Relaxed structures from a DFT study of these cases:
- an O vacancy with added 2 H near the interface of monoclinic HfO2(001) on amorphous SiO2
- an O vacancy near the interface of monoclinic HfO2(001) on amorphous SiO2

They can include metastable forms and reference structures, such as a clean host or a free molecule. Learned potentials proposed many of the starting structures, and made any amorphous part.

A periodic cell (H2Hf50O177Si39, charge -2), relaxed in HSE06:
268
Lattice="11.4649 0 0 0.1224 11.5557 0 0 0 26.6217" pbc="T T T"
O 10.505 1.82 0.103
O 0.521 4.077 0.052
O 2.868 8.638 0.088
O 7.932 8.835 0.09
O 3.457 11.32 0.083
O 1.159 6.732 0.193
O 6.166 4.151 0.295
O 2.772 2.296 0.495
O 9.637 5.295 0.514
O 0.582 9.31 0.507
O 7.457 0.255 0.608
O 5.431 7.024 0.749
Hf 5.686 11.411 0.702
Hf 3.526 6.78 0.978
Hf 9.99 9.017 0.976
Hf 0.784 2.229 1.233
Hf 7.76 4.482 1.248
Hf 9.118 0.79 1.416
Hf 4.739 3.193 1.401
Hf 0.128 5.584 1.593
Hf 2.409 10.098 1.559
O 3.625 4.891 1.747
Hf 6.81 7.984 1.672
O 1.203 0.318 1.77
O 8.323 2.685 1.802
O 5.855 9.731 1.874
O 10.626 7.351 1.985
O 5.473 1.437 2.347
O 7.739 6.165 2.442
O 10.127 10.686 2.381
O 0.912 3.773 2.54
O 3.288 8.358 2.557
O 10.824 1.739 2.733
O 8.612 8.666 2.689
O 6.304 4.003 2.811
O 1.7 6.269 2.789
O 3.864 10.962 2.773
O 3.551 2.848 3.218
O 10.329 5.115 3.214
O 8.145 0.56 3.272
O 1.251 9.739 3.256
O 5.884 7.58 3.471
Hf 0.224 0.006 3.664
Hf 7.153 2.294 3.706
Hf 2.622 4.613 3.705
Hf 9.491 6.974 3.706
Hf 4.841 9.352 3.754
Hf 3.974 1.052 4.049
Hf 1.776 7.93 4.138
Hf 8.667 10.295 4.101
Hf 10.863 3.353 4.174
Hf 6.315 5.683 4.177
O 1.944 0.787 4.404
O 6.657 10.031 4.439
O 8.863 3.037 4.498
O 4.324 5.374 4.461
O 11.233 7.55 4.54
O 5.869 1.325 5.022
O 10.551 10.562 5.024
O 1.32 3.638 5.095
O 8.221 5.934 5.089
O 3.649 8.256 5.142
O 11.168 1.472 5.327
O 8.96 8.394 5.314
O 4.389 10.726 5.341
O 6.615 3.784 5.371
O 2.076 6.079 5.388
O 3.604 2.047 5.899
O 10.508 4.389 5.938
O 1.368 8.978 5.893
O 8.287 11.298 5.903
O 5.949 6.595 6.003
Hf 1.601 1.744 6.307
Hf 10.851 8.625 6.327
Hf 6.287 10.952 6.305
Hf 8.486 4.062 6.365
Hf 3.931 6.353 6.382
Hf 9.911 0.418 6.725
Hf 5.328 2.763 6.746
Hf 0.782 5.066 6.81
Hf 7.694 7.343 6.784
Hf 3.108 9.644 6.763
O 2.159 11.451 7.031
O 8.992 2.241 7.117
O 4.383 4.54 7.144
O 6.719 9.128 7.079
O 11.35 6.877 7.219
O 6.206 1.034 7.642
O 10.901 10.271 7.613
O 1.663 3.351 7.71
O 8.613 5.663 7.73
O 4.005 7.946 7.739
O 0.113 1.288 7.941
O 9.345 8.209 7.936
O 4.789 10.5 7.93
O 7.032 3.61 7.967
O 2.454 5.906 8.014
O 8.835 0.074 8.491
O 2.009 9.295 8.493
O 4.302 2.435 8.552
O 11.155 4.709 8.587
O 6.644 7.016 8.581
Hf 7.921 1.855 8.898
Hf 1.102 11.116 8.875
Hf 3.338 4.23 9.014
Hf 10.226 6.546 9.044
Hf 5.663 8.779 8.957
Hf 4.716 0.577 9.297
Hf 0.149 2.916 9.402
Hf 9.385 9.791 9.359
Hf 7.086 5.206 9.482
Hf 2.478 7.519 9.496
O 2.715 0.241 9.672
O 7.394 9.495 9.727
O 9.643 2.444 9.869
O 5.123 4.909 9.859
O 0.538 7.03 9.94
O 6.586 0.819 10.233
O 11.252 10.209 10.168
O 2.027 3.188 10.311
O 8.976 5.444 10.392
O 4.377 7.788 10.368
O 0.481 1.024 10.549
O 7.349 3.207 10.469
O 9.77 8.01 10.53
O 5.155 10.228 10.518
O 2.837 5.609 10.603
H 6.606 6.795 11.026
O 4.318 1.605 11.067
O 2.053 8.84 11.095
O 8.962 10.944 11.117
O 11.235 3.922 11.236
Hf 2.323 1.214 11.532
Hf 9.151 3.7 11.572
Hf 7.083 10.376 11.632
Hf 4.939 5.911 11.679
Hf 11.504 8.212 11.708
Hf 6.137 2.18 11.778
Hf 10.745 11.547 11.799
Hf 3.81 9.452 11.869
Hf 1.57 4.634 12.015
O 7.6 8.718 12.416
O 3.014 11.146 12.36
O 5.012 3.798 12.495
Hf 8.031 6.774 12.522
O 1.449 6.855 12.55
O 11.026 9.854 12.681
O 9.633 1.627 12.8
O 7.195 0.637 12.878
O 2.525 2.889 12.851
O 7.596 3.037 13.034
H 6.242 6.258 13.049
O 9.31 4.92 13.146
O 10.43 7.062 13.138
O 3.938 7.824 13.067
O 5.451 10.474 13.089
O 0.673 0.645 13.154
O 3.304 5.402 13.269
Si 3.986 3.087 13.531
O 4.747 1.566 13.612
Si 8.243 1.674 13.622
O 0.455 4.788 13.641
Si 2.715 6.883 13.56
Si 10.576 5.606 13.915
Si 5.008 0.021 14.219
O 1.57 9.786 14.268
Si 0.788 11.24 14.436
O 8.084 6.841 14.522
O 10.749 10.983 15.049
O 3.89 3.504 15.051
O 2.242 7.349 15.059
O 3.907 11.02 15.083
O 8.18 1.655 15.256
O 6.103 0.225 15.39
O 10.427 5.418 15.541
Si 1.584 8.749 15.519
O 1.469 0.354 15.709
O 8.928 9.093 15.672
Si 8.233 7.627 15.878
O 11.504 8.617 15.97
Si 10.343 9.756 16.025
Si 6.874 1.362 16.208
Si 2.859 11.075 16.282
O 5.988 2.715 16.448
Si 4.594 3.555 16.477
O 6.773 7.814 16.521
O 2.428 9.547 16.67
O 4.769 5.123 16.814
Si 10.283 5.833 17.081
O 9.053 6.873 17.089
O 3.514 2.926 17.497
O 10.29 10.348 17.519
O 3.35 0.272 17.569
O 0.181 6.54 17.597
O 7.205 0.762 17.681
O 4.551 7.689 17.7
Si 6.049 8.319 17.839
O 6.272 9.906 17.897
Si 4.203 6.121 17.952
O 10.059 4.647 18.223
O 2.632 5.947 18.18
Si 3.052 1.654 18.351
O 1.482 1.705 18.708
Si 7.032 11.082 18.704
Si 1.214 6.352 18.804
Si 10.072 10.585 19.077
O 4.985 5.655 19.287
O 6.61 7.74 19.261
O 8.469 10.671 19.354
O 10.723 0.379 19.5
O 1.35 7.714 19.644
O 3.959 1.695 19.674
Si 10.719 4.375 19.703
O 0.653 5.188 19.774
Si 0.384 1.465 19.872
O 10.757 9.384 19.931
O 5.98 11.402 19.888
O 11.03 2.834 20.037
Si 6.124 6.45 20.091
O 7.373 5.477 20.339
Si 0.738 8.916 20.499
O 1.827 10.126 20.458
Si 4.82 0.787 20.677
O 9.78 4.859 20.933
O 1.2 0.998 21.216
O 5.812 1.742 21.505
O 5.444 6.835 21.517
Si 8.318 5.022 21.562
Si 2.21 11.232 21.591
O 3.815 11.537 21.557
O 5.209 4.211 22.001
O 7.733 3.603 22.149
O 0.564 8.475 22.051
Si 6.231 3.013 22.379
Si 5.018 5.708 22.594
O 8.287 6.197 22.697
O 1.73 10.598 23.022
O 3.526 5.839 23.126
Si 0.751 9.329 23.41
O 6.052 2.474 23.9
O 5.998 5.835 23.869
O 10.775 9.817 23.923
Si 7.387 6.617 23.998
O 7.098 8.177 24.244
O 10.129 0.694 24.326
O 11.232 2.97 24.419
O 1.694 4.663 24.358
O 8.28 10.402 24.474
O 3.53 1.428 24.584
Si 3.198 5.171 24.577
O 1.33 8.408 24.596
O 10.699 5.485 24.75
Si 9.804 10.757 24.791
Si 4.8 2.43 24.905
O 4.133 3.887 24.911
Si 0.32 4.346 25.07
Si 11.098 1.594 25.21
O 8.146 6.037 25.303
Si 7.266 9.423 25.292
O 1.133 1.048 25.647
O 3.425 6.206 25.728
O 5.943 10.216 25.704
Si 9.688 6.214 25.775
Si 2.763 1.087 25.978
O 10.141 7.721 25.989
Si 1.371 8.215 26.198
O 5.207 1.834 26.368
O 9.972 10.748 26.399
